Relaxed structures: P-3m1 PtTe2(0001) on Ia-3 Y2O3(110)

11 cells of PtTe2(0001) on 2 of Y2O3(110), with [5-4-10] along [001]; the film is strained by +4.2% and −2.3% in the plane and −0.8% along its normal. The learned potential PET-MAD placed the film on the substrate, for up to three pairs of terminations. DFT then relaxed up to 6 Å on each side of the interface, with the rest of the substrate held and the rest of the film rigid, and the same atoms of each slab alone.

The interface (120 O, 33 Pt, 66 Te and 80 Y atoms), relaxed in r2SCAN+rVV10:
299
Lattice="6.1113 8.6428 0 -12.2227 8.6428 0 0 0 48" pbc="T T F"
O 0.858 4.26 7.394
O -2.197 12.902 7.394
O -8.394 10.981 7.457
O 0.773 10.981 7.457
O -2.515 5.924 7.612
Y -7.908 8.86 7.583
Y 1.259 8.86 7.583
O -5.571 14.566 7.612
O -6.718 6.985 7.654
O 2.449 6.985 7.654
Y 1.542 2.227 7.762
Y -4.557 6.529 7.789
Y 4.61 6.529 7.789
Y -1.514 10.87 7.762
Y -1.24 4.171 7.936
Y -4.295 12.814 7.936
O -0.659 1.963 7.964
O -9.955 8.663 8.001
O -0.788 8.663 8.001
O -3.715 10.606 7.964
Y -7.443 5.346 9.103
Y 1.724 5.346 9.103
O -3.915 7.834 9.338
O 5.252 7.834 9.338
O -5.128 5.229 9.38
Y -1.715 7.266 9.413
O -6.97 9.462 9.402
O 2.197 9.462 9.402
O -8.183 13.872 9.38
Y -4.771 15.909 9.413
Y -7.813 11.641 9.492
Y 1.353 11.641 9.492
O -2.564 3.384 9.635
O -0.466 5.402 9.636
O -5.62 12.027 9.635
O -3.521 14.044 9.636
Y -1.69 1.26 9.74
O 2.087 3.109 9.679
Y -4.746 9.903 9.74
O -0.969 11.751 9.679
O -9.899 8.544 11.05
O -0.732 8.544 11.05
O -7.11 6.441 11.124
O 2.057 6.441 11.124
Y -4.788 6.633 11.17
Y 4.379 6.633 11.17
O -0.462 2.312 11.316
O -3.517 10.955 11.316
Y -1.515 4.332 11.388
Y -7.643 8.645 11.402
Y 1.524 8.645 11.402
Y -4.57 12.975 11.388
O -2.58 6.342 11.451
O -5.636 14.985 11.451
Y -10.487 10.668 11.619
Y -1.32 10.668 11.619
O -8.169 10.855 11.62
O 0.998 10.855 11.62
O -5.371 8.72 11.712
O 3.796 8.72 11.712
Y -10.496 7.422 13.009
Y -1.329 7.422 13.009
O -2.583 3.242 13.089
O -5.117 5.587 13.097
O -5.638 11.884 13.089
O -8.173 14.229 13.097
O -0.473 5.26 13.17
O -3.529 13.903 13.17
Y -1.329 1.361 13.253
O 2.061 3.468 13.335
Y -7.441 5.683 13.253
Y 1.726 5.683 13.253
Y -4.385 10.004 13.253
O -0.994 12.111 13.335
O -8.306 7.841 13.408
O 0.861 7.841 13.408
O -11.361 9.449 13.416
O -2.194 9.449 13.416
Y -4.782 3.381 13.496
Y -7.838 12.024 13.496
O -5.25 8.638 14.805
O 3.917 8.638 14.805
Y -1.726 4.462 14.881
O -2.329 6.713 14.886
Y -4.782 13.105 14.881
O -5.385 15.356 14.886
O -8.44 10.482 15.042
O 0.727 10.482 15.042
Y 1.528 2.161 15.124
Y -4.583 6.482 15.124
Y 4.583 6.482 15.124
Y -1.528 10.803 15.124
O -0.727 2.482 15.205
O -3.782 11.125 15.205
O -3.917 4.326 15.443
O -6.838 6.251 15.362
O 2.329 6.251 15.362
Y -7.441 8.502 15.367
Y 1.726 8.502 15.367
O -6.973 12.969 15.443
Y -1.329 0.94 16.752
O 2.194 3.515 16.831
O -0.862 5.123 16.84
Y -4.385 9.583 16.752
O -0.862 12.158 16.831
O -3.917 13.766 16.84
O -11.228 9.496 16.913
O -2.061 9.496 16.913
Y -1.726 7.282 16.995
Y -7.838 11.603 16.995
Y 1.329 11.603 16.995
Y -4.782 15.924 16.995
O -8.694 7.704 17.078
O 0.473 7.704 17.078
Y -7.838 5.542 17.238
Y 1.329 5.542 17.238
O -4.05 7.377 17.151
O 5.117 7.377 17.151
O -6.584 9.722 17.159
O 2.583 9.722 17.159
O -3.782 4.231 18.547
O -6.838 12.874 18.547
O -0.994 2.119 18.628
Y 1.329 2.301 18.623
O -4.05 10.761 18.628
Y -1.726 10.944 18.623
O -6.584 6.624 18.785
O 2.583 6.624 18.785
Y -1.528 4.321 18.866
Y -7.639 8.643 18.866
Y 1.528 8.643 18.866
O -8.694 10.661 18.948
O 0.473 10.661 18.948
Y -4.583 12.964 18.866
Y -4.385 6.342 19.11
O -2.061 6.524 19.104
Y -7.441 14.984 19.11
O -5.117 15.167 19.104
O 0.727 4.412 19.185
O -2.329 13.055 19.185
Y -4.374 3.113 20.481
Y -7.431 11.76 20.488
O -8.707 7.544 20.554
O 0.46 7.55 20.562
O -6.578 9.579 20.636
O -11.219 9.888 20.584
O -2.063 9.894 20.585
Y -1.328 1.365 20.721
Y -7.426 5.668 20.724
Y 1.742 5.674 20.723
O 2.592 9.576 20.65
Y -4.393 10.015 20.725
O -4.048 7.798 20.815
O 5.121 7.794 20.808
O -2.177 3.543 20.914
O -5.236 5.137 20.903
Y -1.746 7.705 20.945
O -5.24 12.191 20.929
O -8.304 13.78 20.891
Y -4.799 16.337 20.948
O 0.91 4.273 22.31
Y -7.827 8.745 22.331
Y 1.331 8.751 22.349
O -8.454 10.999 22.32
O 0.677 10.996 22.284
O -2.189 12.932 22.308
O -2.324 6.177 22.548
Y -10.692 10.764 22.639
Y -1.546 10.78 22.64
O -5.396 14.822 22.555
Y -4.618 6.511 22.689
Y 4.547 6.505 22.68
O -6.854 6.781 22.657
O 2.307 6.782 22.679
O -0.732 1.934 22.831
O -3.805 10.571 22.844
Y -1.321 4.192 22.923
O -10.017 8.62 22.963
O -0.857 8.623 22.969
Y -4.398 12.842 22.965
Y 1.771 5.141 24.146
O -5.188 5.092 24.216
O -6.871 9.448 24.164
O 2.229 9.483 24.217
O -8.212 13.678 24.18
Y -1.311 13.814 24.15
Y -1.71 7.247 24.337
O -3.79 7.916 24.333
O 5.324 7.935 24.276
Y -7.829 11.57 24.345
Y 1.31 11.618 24.293
Y -4.813 15.929 24.344
O -2.589 3.308 24.464
Y 4.263 9.844 24.538
O -0.351 5.572 24.586
Y -4.85 9.833 24.571
O -10.079 11.598 24.617
O -0.956 11.656 24.596
O -5.606 11.927 24.573
O -3.446 14.275 24.575
Te -5.731 13.839 27.225
Te -1.283 3.56 27.276
Te 2.54 4.42 27.336
Te -7.914 5.964 27.347
Te -4.115 6.717 27.271
Te -0.205 7.599 27.322
Te -10.759 9.103 27.297
Te -6.905 9.901 27.334
Te -2.941 10.682 27.255
Te 3.718 8.336 27.391
Te 0.945 11.465 27.45
Pt -1.882 5.939 28.646
Pt -4.644 9.078 28.639
Pt -7.424 12.234 28.641
Pt -3.547 13.005 28.62
Pt 0.897 2.798 28.694
Pt -5.749 5.15 28.748
Pt 2.01 6.719 28.706
Pt -8.542 8.277 28.683
Pt -0.772 9.859 28.712
Pt -6.305 16.129 28.693
Pt 3.151 10.649 28.755
Te -5.215 11.408 29.944
Te -3.508 4.346 30.038
Te 0.323 5.102 29.986
Te -6.315 7.474 30.013
Te -2.468 8.247 29.973
Te -9.085 10.611 30.023
Te -1.366 12.19 30.049
Te -7.992 14.53 29.991
Te -4.111 15.3 29.982
Te -0.745 1.189 30.054
Te 1.435 9.053 30.074
Te -1.354 3.43 32.586
Te 2.535 4.215 32.586
Te -8.021 5.787 32.586
Te -4.132 6.573 32.586
Te -0.243 7.358 32.586
Te 3.646 8.144 32.586
Te -10.799 8.93 32.586
Te -6.91 9.715 32.586
Te -3.021 10.501 32.586
Te 0.868 11.287 32.586
Te -5.799 13.644 32.586
Pt 0.86 2.619 33.933
Pt -5.807 4.976 33.933
Pt -1.918 5.762 33.933
Pt 1.971 6.548 33.933
Pt -8.585 8.119 33.933
Pt -4.696 8.905 33.933
Pt -0.806 9.69 33.933
Pt 3.083 10.476 33.933
Pt -7.473 12.047 33.933
Pt -3.584 12.833 33.933
Pt -6.362 15.976 33.933
Te -0.815 1.023 35.28
Te -3.593 4.166 35.28
Te 0.296 4.952 35.28
Te -6.371 7.309 35.28
Te -2.482 8.094 35.28
Te 1.407 8.88 35.28
Te -9.149 10.451 35.28
Te -5.26 11.237 35.28
Te -1.37 12.023 35.28
Te -8.037 14.38 35.28
Te -4.148 15.166 35.28
Te -1.395 3.24 37.901
Te 2.494 4.026 37.901
Te -4.173 6.383 37.901
Te -0.284 7.168 37.901
Te 3.605 7.954 37.901
Te -10.84 8.74 37.901
Te -6.951 9.525 37.901
Te -3.062 10.311 37.901
Te 0.827 11.097 37.901
Te -5.839 13.454 37.901
Te -1.951 14.24 37.901
Pt 0.814 2.419 39.247
Pt -5.852 4.776 39.247
Pt -1.963 5.561 39.247
Pt 1.926 6.347 39.247
Pt -8.63 7.919 39.247
Pt -4.741 8.704 39.247
Pt -0.852 9.49 39.247
Pt 3.037 10.276 39.247
Pt -7.519 11.847 39.247
Pt -3.63 12.633 39.247
Pt -6.408 15.776 39.247
Te -0.868 0.804 40.609
Te -3.646 3.947 40.609
Te 0.243 4.733 40.609
Te -6.424 7.09 40.609
Te -2.535 7.876 40.609
Te 1.354 8.662 40.609
Te -9.202 10.233 40.609
Te -5.313 11.019 40.609
Te -1.424 11.804 40.609
Te -8.091 14.161 40.609
Te -4.202 14.947 40.609

The strained slab of P-3m1 PtTe2(0001) alone (33 Pt and 66 Te atoms), relaxed in r2SCAN+rVV10:
99
Lattice="6.1113 8.6428 0 -12.2227 8.6428 0 0 0 26.88" pbc="T T F"
Te -1.291 3.614 6.791
Te 2.598 4.4 6.792
Te -7.958 5.971 6.791
Te -4.069 6.757 6.792
Te -0.18 7.542 6.792
Te 3.709 8.328 6.791
Te -10.736 9.114 6.792
Te -6.847 9.899 6.792
Te -2.958 10.686 6.792
Te 0.931 11.47 6.792
Te -5.736 13.828 6.792
Pt 0.915 2.791 8.159
Pt -5.752 5.148 8.159
Pt -1.863 5.934 8.159
Pt 2.027 6.72 8.159
Pt -8.53 8.291 8.159
Pt -4.64 9.077 8.159
Pt -0.752 9.862 8.159
Pt 3.138 10.648 8.159
Pt -7.419 12.219 8.159
Pt -3.529 13.006 8.159
Pt -6.308 16.148 8.159
Te -0.763 1.184 9.486
Te -3.542 4.327 9.486
Te 0.348 5.113 9.486
Te -6.319 7.469 9.486
Te -2.431 8.255 9.486
Te 1.459 9.041 9.486
Te -9.098 10.612 9.486
Te -5.208 11.398 9.485
Te -1.319 12.183 9.486
Te -7.986 14.54 9.486
Te -4.097 15.327 9.486
Te -1.345 3.414 12.096
Te 2.544 4.2 12.096
Te -8.012 5.771 12.096
Te -4.123 6.557 12.096
Te -0.234 7.343 12.096
Te 3.655 8.128 12.096
Te -10.79 8.914 12.096
Te -6.901 9.7 12.096
Te -3.012 10.485 12.096
Te 0.877 11.271 12.096
Te -5.79 13.628 12.096
Pt 0.869 2.603 13.443
Pt -5.798 4.96 13.443
Pt -1.909 5.746 13.443
Pt 1.98 6.532 13.443
Pt -8.576 8.103 13.443
Pt -4.687 8.889 13.443
Pt -0.798 9.675 13.443
Pt 3.091 10.46 13.443
Pt -7.464 12.032 13.443
Pt -3.575 12.817 13.443
Pt -6.353 15.96 13.443
Te -0.806 1.007 14.79
Te -3.584 4.15 14.79
Te 0.305 4.936 14.79
Te -6.362 7.293 14.79
Te -2.473 8.079 14.79
Te 1.416 8.864 14.79
Te -9.139 10.436 14.79
Te -5.25 11.222 14.79
Te -1.361 12.007 14.79
Te -8.028 14.364 14.79
Te -4.139 15.15 14.79
Te -1.386 3.224 17.412
Te 2.503 4.01 17.412
Te -4.164 6.367 17.412
Te -0.275 7.153 17.412
Te 3.614 7.938 17.412
Te -10.831 8.724 17.412
Te -6.942 9.51 17.412
Te -3.053 10.296 17.412
Te 0.836 11.081 17.412
Te -5.83 13.438 17.412
Te -1.941 14.224 17.412
Pt 0.824 2.403 18.757
Pt -5.843 4.76 18.757
Pt -1.954 5.546 18.757
Pt 1.935 6.331 18.757
Pt -8.621 7.903 18.757
Pt -4.732 8.689 18.757
Pt -0.843 9.474 18.757
Pt 3.046 10.26 18.757
Pt -7.51 11.831 18.757
Pt -3.621 12.617 18.757
Pt -6.399 15.76 18.757
Te -0.86 0.789 20.12
Te -3.637 3.932 20.12
Te 0.252 4.717 20.12
Te -6.415 7.074 20.12
Te -2.526 7.86 20.12
Te 1.363 8.646 20.12
Te -9.193 10.217 20.12
Te -5.304 11.003 20.12
Te -1.415 11.789 20.12
Te -8.082 14.146 20.12
Te -4.193 14.931 20.12

The interface (120 O, 33 Pt, 66 Te and 80 Y atoms), relaxed in r2SCAN+rVV10:
299
Lattice="6.1113 8.6428 0 -12.2227 8.6428 0 0 0 46.08" pbc="T T F"
Y 1.737 5.123 6.548
O -3.744 8.007 6.514
O 5.423 8.007 6.514
O -7.068 9.467 6.501
O 2.099 9.467 6.501
Y -1.319 13.765 6.548
O -5.24 5.138 6.588
O -8.296 13.781 6.588
O -0.431 5.522 6.71
Y -7.842 11.571 6.748
Y 1.325 11.571 6.748
O -3.487 14.165 6.71
O 2.05 3.072 6.834
Y -1.753 7.263 6.762
O -1.006 11.714 6.834
Y -4.809 15.906 6.762
O -2.675 3.271 6.896
Y -4.915 9.826 6.921
Y 4.252 9.826 6.921
O -5.731 11.913 6.896
Y -4.772 6.605 8.126
Y 4.395 6.605 8.126
O -9.924 8.548 8.126
O -0.757 8.548 8.126
O -7.128 6.404 8.257
O 2.039 6.404 8.257
O -0.489 2.272 8.411
Y -1.496 4.283 8.377
Y -7.665 8.625 8.444
Y 1.502 8.625 8.444
O -3.545 10.914 8.411
Y -4.552 12.926 8.377
O -2.563 6.33 8.533
O -5.618 14.972 8.533
Y -10.536 10.656 8.729
Y -1.369 10.656 8.729
O -5.429 8.737 8.78
O 3.738 8.737 8.78
O -8.204 10.816 8.772
O 0.963 10.816 8.772
Y -1.328 7.403 10.143
Y -4.384 16.046 10.143
O -2.573 3.25 10.19
O -5.1 5.609 10.17
O -5.628 11.893 10.19
O -8.156 14.252 10.17
O -0.473 5.261 10.274
O -3.529 13.904 10.274
Y -1.347 1.367 10.354
O 2.052 3.471 10.44
Y -7.439 5.679 10.373
Y 1.728 5.679 10.373
Y -4.403 10.01 10.354
O -1.004 12.114 10.44
O -8.332 7.836 10.515
O 0.835 7.836 10.515
O -11.372 9.431 10.529
O -2.205 9.431 10.529
Y -4.769 3.394 10.594
Y -7.825 12.037 10.594
O -5.25 8.638 11.903
O 3.917 8.638 11.903
Y -1.726 4.462 11.979
O -2.329 6.713 11.985
Y -4.782 13.105 11.979
O -5.385 15.356 11.985
O -8.44 10.482 12.141
O 0.727 10.482 12.141
Y 1.528 2.161 12.223
Y -4.583 6.482 12.223
Y 4.583 6.482 12.223
Y -1.528 10.803 12.223
O -0.727 2.482 12.304
O -3.782 11.125 12.304
O -3.917 4.326 12.542
O -6.838 6.251 12.46
O 2.329 6.251 12.46
Y -7.441 8.502 12.466
Y 1.726 8.502 12.466
O -6.973 12.969 12.542
Y -1.329 0.94 13.851
O 2.194 3.515 13.93
O -0.862 5.123 13.938
Y -4.385 9.583 13.851
O -0.862 12.158 13.93
O -3.917 13.766 13.938
O -11.228 9.496 14.011
O -2.061 9.496 14.011
Y -1.726 7.282 14.094
Y -7.838 11.603 14.094
Y 1.329 11.603 14.094
Y -4.782 15.924 14.094
O -4.05 7.377 14.249
O 5.117 7.377 14.249
O -8.694 7.704 14.176
O 0.473 7.704 14.176
Y -7.838 5.542 14.337
Y 1.329 5.542 14.337
O -6.584 9.722 14.258
O 2.583 9.722 14.258
O -3.782 4.231 15.646
O -6.838 12.874 15.646
O -0.994 2.119 15.727
Y 1.329 2.301 15.722
O -4.05 10.761 15.727
Y -1.726 10.944 15.722
O -6.584 6.624 15.884
O 2.583 6.624 15.884
Y -1.528 4.321 15.965
Y -7.639 8.643 15.965
Y 1.528 8.643 15.965
O -8.694 10.661 16.046
O 0.473 10.661 16.046
Y -4.583 12.964 15.965
Y -4.385 6.342 16.208
O -2.061 6.524 16.203
Y -7.441 14.984 16.208
O -5.117 15.167 16.203
O 0.727 4.412 16.284
O -2.329 13.055 16.284
Y -4.385 3.101 17.593
Y -7.441 11.743 17.593
O -8.694 7.563 17.672
O 0.473 7.563 17.672
O -11.228 9.908 17.681
O -2.061 9.908 17.681
Y -1.329 1.361 17.836
Y -7.441 5.683 17.836
Y 1.726 5.683 17.836
O -6.584 9.582 17.754
O 2.583 9.582 17.754
Y -4.385 10.004 17.836
O -4.05 7.79 17.919
O 5.117 7.79 17.919
O -2.194 3.52 17.992
O -5.25 5.128 18
O -5.25 12.163 17.992
O -8.306 13.77 18
Y -10.893 7.703 18.079
Y -1.726 7.703 18.079
O 0.842 4.319 19.38
O -2.213 12.969 19.377
Y -7.843 8.792 19.458
Y 1.327 8.792 19.453
O -8.441 11.039 19.466
O 0.733 11.038 19.462
O -2.332 6.16 19.644
O -5.384 14.809 19.646
Y -4.581 6.496 19.693
Y 4.587 6.5 19.695
Y -10.696 10.792 19.693
Y -1.526 10.802 19.676
O -6.833 6.82 19.769
O 2.325 6.816 19.773
Y -1.318 4.171 19.929
Y -4.377 12.824 19.921
O -0.726 1.924 19.969
O -10.033 8.638 20.035
O -0.875 8.64 20.042
O -3.782 10.57 19.963
Y -7.415 5.296 21.325
Y 1.745 5.289 21.332
O -6.95 9.488 21.409
O 2.262 9.489 21.373
O -8.182 13.828 21.439
O -5.122 5.196 21.46
O -3.936 7.848 21.459
O 5.24 7.837 21.452
Y -7.819 11.647 21.579
Y 1.37 11.641 21.578
O 2.07 3.059 21.704
O -2.524 3.396 21.722
Y -1.757 7.262 21.654
O -0.955 11.715 21.666
O -5.593 12.035 21.703
Y -4.803 15.932 21.669
O -0.48 5.393 21.764
O -3.525 14.041 21.751
Y -4.731 9.893 21.948
Y -1.656 1.238 21.961
O 2.087 6.501 23.095
O -7.111 6.553 23.075
Y -4.843 6.706 23.143
Y 4.348 6.662 23.143
O -0.722 8.582 23.06
O -9.926 8.684 23.072
Y -1.487 4.351 23.34
Y 1.561 8.635 23.26
Y -7.631 8.673 23.31
O -3.4 11.069 23.348
Y -4.529 13.002 23.307
O -0.375 2.426 23.406
O -5.775 14.738 23.427
O -2.758 6.094 23.487
Y -1.239 10.59 23.451
Y -10.432 10.674 23.557
O 0.952 10.824 23.595
O -8.222 10.928 23.632
O 3.742 8.688 23.732
O -5.467 8.747 23.753
Te -0.335 0.342 26.166
Te 0.857 4.343 26.198
Te -1.939 7.493 26.249
Te -3.091 3.482 26.254
Te -5.808 6.611 26.338
Te -8.558 9.747 26.316
Te -4.728 10.604 26.259
Te -7.529 13.718 26.264
Te -3.622 14.46 26.304
Te 1.885 8.233 26.392
Te -0.877 11.388 26.459
Pt 1.378 1.962 27.549
Pt -1.39 5.117 27.583
Pt 3.628 9.831 27.625
Pt -5.841 15.334 27.608
Pt -5.251 4.338 27.709
Pt 2.503 5.906 27.653
Pt -8.045 7.452 27.675
Pt -4.149 8.259 27.653
Pt -6.933 11.396 27.654
Pt -3.082 12.186 27.745
Pt -0.293 9.04 27.751
Te -0.794 2.795 28.895
Te -10.286 8.313 28.901
Te -3.55 5.941 28.954
Te 0.268 6.702 28.987
Te 4.204 7.511 28.957
Te -6.366 9.082 28.978
Te -2.528 9.858 29.045
Te -9.18 12.221 28.968
Te -5.298 13.011 29.001
Te 1.449 10.645 29.056
Te -1.361 13.792 29.07
Te -0.234 0.548 31.56
Te -3.012 3.691 31.56
Te 0.877 4.477 31.56
Te -5.79 6.834 31.56
Te -1.901 7.62 31.56
Te 1.988 8.405 31.56
Te -8.568 9.977 31.56
Te -4.679 10.763 31.56
Te -0.79 11.548 31.56
Te -7.457 13.905 31.56
Te -3.568 14.691 31.56
Pt 1.44 2.145 32.907
Pt -5.227 4.502 32.907
Pt -1.338 5.288 32.907
Pt 2.551 6.074 32.907
Pt -8.005 7.645 32.907
Pt -4.116 8.431 32.907
Pt -0.227 9.216 32.907
Pt 3.663 10.002 32.907
Pt -6.893 11.573 32.907
Pt -3.005 12.359 32.907
Pt -5.782 15.502 32.907
Te -0.774 2.955 34.254
Te -7.441 5.312 34.254
Te -3.552 6.098 34.254
Te 0.337 6.884 34.254
Te 4.226 7.669 34.254
Te -10.219 8.455 34.254
Te -6.33 9.241 34.254
Te -2.441 10.027 34.254
Te 1.449 10.812 34.254
Te -9.107 12.384 34.254
Te -5.218 13.169 34.254
Te -0.194 0.738 36.875
Te -2.972 3.881 36.875
Te 0.917 4.667 36.875
Te -5.75 7.024 36.875
Te -1.86 7.81 36.875
Te 2.029 8.595 36.875
Te -8.527 10.167 36.875
Te -4.638 10.953 36.875
Te -0.749 11.738 36.875
Te -7.416 14.095 36.875
Te -3.527 14.881 36.875
Pt 1.486 2.345 38.221
Pt -5.181 4.702 38.221
Pt -1.292 5.488 38.221
Pt 2.597 6.274 38.221
Pt -7.959 7.845 38.221
Pt -4.07 8.631 38.221
Pt -0.181 9.417 38.221
Pt 3.708 10.202 38.221
Pt -6.848 11.774 38.221
Pt -2.959 12.559 38.221
Pt -5.737 15.702 38.221
Te -0.72 3.174 39.584
Te -7.387 5.531 39.584
Te -3.498 6.317 39.584
Te 0.391 7.102 39.584
Te 4.28 7.888 39.584
Te -10.165 8.674 39.584
Te -6.276 9.46 39.584
Te -2.387 10.245 39.584
Te 1.502 11.031 39.584
Te -9.054 12.602 39.584
Te -5.165 13.388 39.584
